Relaxed structures from a DFT study of Ir(EtCp) adsorbed on Ir(211)

They can include metastable forms and reference structures, such as a clean host or a free molecule. Learned potentials proposed many of the starting structures, and made any amorphous part.

A slab (C7H9Ir73), relaxed in rev-vdW-DF2 with the first 36 atoms held:
89
Lattice="10.5678 0 0 -2.1136 10.3543 0 0 0 25" pbc="T T F"
Ir 9.511 0.863 6
Ir 7.397 2.589 6
Ir 5.284 4.314 6
Ir 3.17 6.04 6
Ir 1.057 7.766 6
Ir -1.057 9.492 6
Ir 3.523 0 6.788
Ir 1.409 1.726 6.788
Ir -0.705 3.451 6.788
Ir 7.75 5.177 6.788
Ir 5.636 6.903 6.788
Ir 3.523 8.629 6.788
Ir 5.988 0.863 7.575
Ir 3.875 2.589 7.575
Ir 1.761 4.314 7.575
Ir -0.352 6.04 7.575
Ir 8.102 7.766 7.575
Ir 5.988 9.492 7.575
Ir 0 0 8.363
Ir 8.454 1.726 8.363
Ir 6.341 3.451 8.363
Ir 4.227 5.177 8.363
Ir 2.114 6.903 8.363
Ir 0 8.629 8.363
Ir 2.466 0.863 9.151
Ir 0.352 2.589 9.151
Ir 8.806 4.314 9.151
Ir 6.693 6.04 9.151
Ir 4.579 7.766 9.151
Ir 2.466 9.492 9.151
Ir 7.045 0 9.938
Ir 4.932 1.726 9.938
Ir 2.818 3.451 9.938
Ir 0.705 5.177 9.938
Ir -1.409 6.903 9.938
Ir 7.045 8.629 9.938
Ir 9.491 0.851 10.705
Ir 7.38 2.574 10.717
Ir 5.272 4.299 10.715
Ir 3.159 6.019 10.717
Ir 1.049 7.744 10.705
Ir -1.073 9.471 10.723
Ir 1.382 1.69 11.469
Ir 9.841 3.433 11.456
Ir 7.73 5.149 11.46
Ir 5.614 6.877 11.457
Ir 3.509 8.602 11.456
Ir 1.38 10.321 11.468
Ir 8.098 7.761 12.232
Ir 5.992 0.872 12.254
Ir 3.868 2.58 12.262
Ir 1.769 4.32 12.256
Ir -0.353 6.057 12.26
Ir 6.004 9.495 12.257
Ir 8.457 1.717 13.131
Ir 6.344 3.454 13.148
Ir 4.227 5.181 13.15
Ir 2.103 6.902 13.126
Ir 10.56 0.022 13.167
Ir 0.025 8.624 13.174
Ir 2.455 0.847 13.82
Ir 0.328 2.61 13.788
Ir 8.795 4.301 13.782
Ir 6.687 6.034 13.779
Ir 4.572 7.752 13.778
Ir 2.492 9.474 13.787
Ir 4.886 1.656 14.503
Ir 2.757 3.391 14.505
Ir 0.646 5.109 14.504
Ir 9.105 6.85 14.511
Ir 7 8.568 14.511
Ir 4.879 10.284 14.5
Ir -1.132 9.409 15.41
H 2.439 8.351 16.285
H 3.299 0.207 16.906
H 1.003 1.637 16.852
H 0.523 6.808 16.919
C 1.081 0.57 17.052
C 0.19 10.158 17.077
C 2.291 7.994 17.318
C 8.45 10.034 17.312
H 2.925 7.105 17.443
C -0.123 8.788 17.359
H 7.397 10.299 17.352
C -1.561 8.714 17.465
C 0.829 7.65 17.571
H 8.44 7.808 17.665
H 2.653 8.776 18.003
H 0.694 7.29 18.608

A slab (C7H9Ir73), relaxed in rev-vdW-DF2 with the first 36 atoms held:
89
Lattice="10.5678 0 0 -2.1136 10.3543 0 0 0 25" pbc="T T F"
Ir 9.511 0.863 6
Ir 7.397 2.589 6
Ir 5.284 4.314 6
Ir 3.17 6.04 6
Ir 1.057 7.766 6
Ir -1.057 9.492 6
Ir 3.523 0 6.788
Ir 1.409 1.726 6.788
Ir -0.705 3.451 6.788
Ir 7.75 5.177 6.788
Ir 5.636 6.903 6.788
Ir 3.523 8.629 6.788
Ir 5.988 0.863 7.575
Ir 3.875 2.589 7.575
Ir 1.761 4.314 7.575
Ir -0.352 6.04 7.575
Ir 8.102 7.766 7.575
Ir 5.988 9.492 7.575
Ir 0 0 8.363
Ir 8.454 1.726 8.363
Ir 6.341 3.451 8.363
Ir 4.227 5.177 8.363
Ir 2.114 6.903 8.363
Ir 0 8.629 8.363
Ir 2.466 0.863 9.151
Ir 0.352 2.589 9.151
Ir 8.806 4.314 9.151
Ir 6.693 6.04 9.151
Ir 4.579 7.766 9.151
Ir 2.466 9.492 9.151
Ir 7.045 0 9.938
Ir 4.932 1.726 9.938
Ir 2.818 3.451 9.938
Ir 0.705 5.177 9.938
Ir -1.409 6.903 9.938
Ir 7.045 8.629 9.938
Ir 9.503 0.841 10.705
Ir 7.381 2.568 10.723
Ir 5.264 4.303 10.703
Ir 3.151 6.026 10.716
Ir 1.044 7.751 10.715
Ir -1.068 9.471 10.717
Ir 1.396 1.699 11.456
Ir 9.834 3.418 11.469
Ir 7.722 5.141 11.469
Ir 5.613 6.884 11.457
Ir 3.502 8.601 11.459
Ir 1.386 10.329 11.459
Ir 5.985 0.858 12.233
Ir 3.892 2.591 12.261
Ir 1.767 4.322 12.255
Ir -0.36 6.03 12.262
Ir 8.111 7.773 12.252
Ir 5.988 9.508 12.257
Ir 10.558 0.001 13.131
Ir 4.229 5.169 13.122
Ir 0.001 8.633 13.149
Ir 8.479 1.722 13.169
Ir 6.331 3.476 13.173
Ir 2.117 6.904 13.151
Ir 2.455 0.849 13.781
Ir 0.377 2.57 13.787
Ir 8.792 4.303 13.821
Ir 6.672 6.064 13.789
Ir 4.569 7.752 13.781
Ir 2.46 9.484 13.779
Ir 4.893 1.661 14.514
Ir 2.762 3.382 14.504
Ir 0.659 5.107 14.502
Ir 9.103 6.848 14.502
Ir 6.987 8.564 14.5
Ir 4.881 10.294 14.513
Ir 7.325 2.496 15.406
H 6.423 5.689 16.402
H 4.269 4.329 16.458
H 9.018 4.532 16.808
H 9.756 1.925 16.97
C 8.352 3.694 17
C 8.75 2.317 17.107
C 6.929 3.796 17.227
C 4.633 4.898 17.336
C 6.146 5.069 17.279
H 4.135 5.877 17.312
C 7.575 1.552 17.4
H 7.534 0.475 17.544
C 6.457 2.459 17.461
H 5.426 2.179 17.66
H 4.31 4.368 18.245
H 6.497 5.643 18.157

A slab (C7H9Ir73), relaxed in rev-vdW-DF2 with the first 36 atoms held:
89
Lattice="10.5678 0 0 -2.1136 10.3543 0 0 0 25" pbc="T T F"
Ir 9.511 0.863 6
Ir 7.397 2.589 6
Ir 5.284 4.314 6
Ir 3.17 6.04 6
Ir 1.057 7.766 6
Ir -1.057 9.492 6
Ir 3.523 0 6.788
Ir 1.409 1.726 6.788
Ir -0.705 3.451 6.788
Ir 7.75 5.177 6.788
Ir 5.636 6.903 6.788
Ir 3.523 8.629 6.788
Ir 5.988 0.863 7.575
Ir 3.875 2.589 7.575
Ir 1.761 4.314 7.575
Ir -0.352 6.04 7.575
Ir 8.102 7.766 7.575
Ir 5.988 9.492 7.575
Ir 0 0 8.363
Ir 8.454 1.726 8.363
Ir 6.341 3.451 8.363
Ir 4.227 5.177 8.363
Ir 2.114 6.903 8.363
Ir 0 8.629 8.363
Ir 2.466 0.863 9.151
Ir 0.352 2.589 9.151
Ir 8.806 4.314 9.151
Ir 6.693 6.04 9.151
Ir 4.579 7.766 9.151
Ir 2.466 9.492 9.151
Ir 7.045 0 9.938
Ir 4.932 1.726 9.938
Ir 2.818 3.451 9.938
Ir 0.705 5.177 9.938
Ir -1.409 6.903 9.938
Ir 7.045 8.629 9.938
Ir 9.5 0.844 10.711
Ir 7.383 2.565 10.711
Ir 5.267 4.294 10.713
Ir 3.151 6.02 10.711
Ir 1.04 7.75 10.712
Ir -1.065 9.482 10.709
Ir 1.399 1.707 11.455
Ir 9.85 3.428 11.462
Ir 7.731 5.158 11.46
Ir 5.621 6.881 11.461
Ir 3.503 8.612 11.459
Ir 1.392 10.339 11.456
Ir 8.108 7.766 12.246
Ir 5.968 0.886 12.288
Ir 3.874 2.59 12.279
Ir 1.783 4.299 12.296
Ir -0.338 6.041 12.27
Ir 5.994 9.502 12.258
Ir 8.451 1.724 13.127
Ir 6.392 3.431 13.093
Ir 4.196 5.223 13.099
Ir 2.118 6.905 13.119
Ir -0.002 0.003 13.153
Ir 0.005 8.629 13.153
Ir 2.433 0.826 13.749
Ir 0.333 2.573 13.769
Ir 8.811 4.306 13.788
Ir 4.569 7.776 13.789
Ir 2.464 9.47 13.768
Ir 6.673 6.02 13.859
Ir 0.638 5.137 14.512
Ir 9.094 6.837 14.495
Ir 6.984 8.562 14.496
Ir 4.896 10.272 14.506
Ir 4.908 1.639 14.659
Ir 2.748 3.419 14.671
Ir 5.268 4.279 15.206
C 3.793 1.339 16.534
H 0.775 5.413 16.526
C 2.664 2.31 16.553
H 3.639 0.275 16.718
H 1.645 1.983 16.768
C 4.998 2.051 16.852
C 3.181 3.607 16.91
C 4.663 3.485 17.036
H 5.9 1.601 17.263
H 0.439 3.891 17.445
C 0.982 4.844 17.483
H 2.984 5.648 17.516
C 2.477 4.686 17.695
H 5.174 4.064 17.819
H 0.529 5.478 18.26
H 2.656 4.444 18.762

A slab (C7H9Ir73), relaxed in rev-vdW-DF2 with the first 36 atoms held:
89
Lattice="10.5678 0 0 -2.1136 10.3543 0 0 0 25" pbc="T T F"
Ir 9.511 0.863 6
Ir 7.397 2.589 6
Ir 5.284 4.314 6
Ir 3.17 6.04 6
Ir 1.057 7.766 6
Ir -1.057 9.492 6
Ir 3.523 0 6.788
Ir 1.409 1.726 6.788
Ir -0.705 3.451 6.788
Ir 7.75 5.177 6.788
Ir 5.636 6.903 6.788
Ir 3.523 8.629 6.788
Ir 5.988 0.863 7.575
Ir 3.875 2.589 7.575
Ir 1.761 4.314 7.575
Ir -0.352 6.04 7.575
Ir 8.102 7.766 7.575
Ir 5.988 9.492 7.575
Ir 0 0 8.363
Ir 8.454 1.726 8.363
Ir 6.341 3.451 8.363
Ir 4.227 5.177 8.363
Ir 2.114 6.903 8.363
Ir 0 8.629 8.363
Ir 2.466 0.863 9.151
Ir 0.352 2.589 9.151
Ir 8.806 4.314 9.151
Ir 6.693 6.04 9.151
Ir 4.579 7.766 9.151
Ir 2.466 9.492 9.151
Ir 7.045 0 9.938
Ir 4.932 1.726 9.938
Ir 2.818 3.451 9.938
Ir 0.705 5.177 9.938
Ir -1.409 6.903 9.938
Ir 7.045 8.629 9.938
Ir 9.5 0.844 10.711
Ir 7.382 2.566 10.711
Ir 5.267 4.294 10.713
Ir 3.15 6.02 10.711
Ir 1.04 7.751 10.712
Ir -1.065 9.481 10.71
Ir 1.398 1.706 11.456
Ir 9.85 3.427 11.46
Ir 7.731 5.158 11.462
Ir 5.62 6.88 11.461
Ir 3.502 8.611 11.461
Ir 1.392 10.34 11.457
Ir 8.104 7.768 12.247
Ir 5.968 0.885 12.29
Ir 3.874 2.588 12.278
Ir 1.788 4.3 12.289
Ir -0.343 6.048 12.259
Ir 5.994 9.501 12.259
Ir 8.451 1.723 13.121
Ir 6.392 3.431 13.1
Ir 4.198 5.223 13.097
Ir 2.112 6.899 13.125
Ir 10.566 0.003 13.152
Ir 0.004 8.628 13.153
Ir 2.434 0.824 13.749
Ir 0.333 2.581 13.77
Ir 8.818 4.306 13.789
Ir 4.569 7.774 13.79
Ir 2.461 9.472 13.77
Ir 6.676 6.019 13.861
Ir 0.631 5.124 14.507
Ir 9.106 6.829 14.497
Ir 6.984 8.561 14.498
Ir 4.896 10.271 14.505
Ir 4.92 1.65 14.659
Ir 2.74 3.411 14.661
Ir 5.254 4.29 15.209
H 7.824 2.302 16.284
C 2.683 2.256 16.539
C 3.862 1.347 16.551
H 1.672 1.893 16.727
H 3.759 0.282 16.769
C 5.03 2.113 16.905
C 3.142 3.577 16.86
C 4.614 3.537 17.047
H 6.387 0.514 17.317
C 7.538 2.355 17.347
H 2.52 4.372 17.27
C 6.25 1.572 17.602
H 7.43 3.418 17.613
H 5.077 4.157 17.826
H 8.366 1.942 17.941
H 6.025 1.579 18.687

A slab (C7H9Ir73), relaxed in rev-vdW-DF2 with the first 36 atoms held:
89
Lattice="10.5678 0 0 -2.1136 10.3543 0 0 0 25" pbc="T T F"
Ir 9.511 0.863 6
Ir 7.397 2.589 6
Ir 5.284 4.314 6
Ir 3.17 6.04 6
Ir 1.057 7.766 6
Ir -1.057 9.492 6
Ir 3.523 0 6.788
Ir 1.409 1.726 6.788
Ir -0.705 3.451 6.788
Ir 7.75 5.177 6.788
Ir 5.636 6.903 6.788
Ir 3.523 8.629 6.788
Ir 5.988 0.863 7.575
Ir 3.875 2.589 7.575
Ir 1.761 4.314 7.575
Ir -0.352 6.04 7.575
Ir 8.102 7.766 7.575
Ir 5.988 9.492 7.575
Ir 0 0 8.363
Ir 8.454 1.726 8.363
Ir 6.341 3.451 8.363
Ir 4.227 5.177 8.363
Ir 2.114 6.903 8.363
Ir 0 8.629 8.363
Ir 2.466 0.863 9.151
Ir 0.352 2.589 9.151
Ir 8.806 4.314 9.151
Ir 6.693 6.04 9.151
Ir 4.579 7.766 9.151
Ir 2.466 9.492 9.151
Ir 7.045 0 9.938
Ir 4.932 1.726 9.938
Ir 2.818 3.451 9.938
Ir 0.705 5.177 9.938
Ir -1.409 6.903 9.938
Ir 7.045 8.629 9.938
Ir 9.5 0.844 10.716
Ir 7.388 2.564 10.695
Ir 5.273 4.29 10.716
Ir 3.152 6.024 10.712
Ir 1.036 7.751 10.712
Ir -1.065 9.477 10.713
Ir 1.393 1.702 11.461
Ir 9.848 3.426 11.466
Ir 7.724 5.151 11.476
Ir 5.621 6.873 11.468
Ir 3.501 8.611 11.455
Ir 1.389 10.339 11.463
Ir 5.983 0.881 12.259
Ir 3.846 2.598 12.273
Ir 1.771 4.312 12.263
Ir -0.342 6.037 12.276
Ir 8.103 7.769 12.253
Ir 6.007 9.501 12.254
Ir 8.45 1.726 13.127
Ir 4.212 5.217 13.083
Ir 2.121 6.902 13.114
Ir 0.001 8.629 13.15
Ir 0 0.004 13.157
Ir 6.366 3.442 13.157
Ir 2.458 0.838 13.783
Ir 0.35 2.573 13.778
Ir 8.808 4.294 13.791
Ir 4.564 7.791 13.779
Ir 2.459 9.472 13.781
Ir 6.665 6.023 13.869
Ir 4.921 1.653 14.506
Ir 0.636 5.146 14.507
Ir 9.097 6.823 14.501
Ir 6.979 8.56 14.503
Ir 4.88 10.288 14.499
Ir 2.769 3.408 14.641
Ir 5.216 4.212 15.317
C 2.57 4.626 16.443
H 3.832 6.527 16.442
C 3.815 5.446 16.582
H 1.593 5.051 16.733
C 2.957 3.267 16.788
H 7.057 2.358 17.039
H 2.28 2.522 17.212
C 4.398 3.317 17.205
H 4.808 1.23 17.301
C 4.787 4.707 17.337
C 5.059 2.144 17.873
H 5.627 5.113 17.901
C 6.574 2.256 18.024
H 6.981 1.357 18.508
H 6.86 3.124 18.638
H 4.588 2.016 18.867
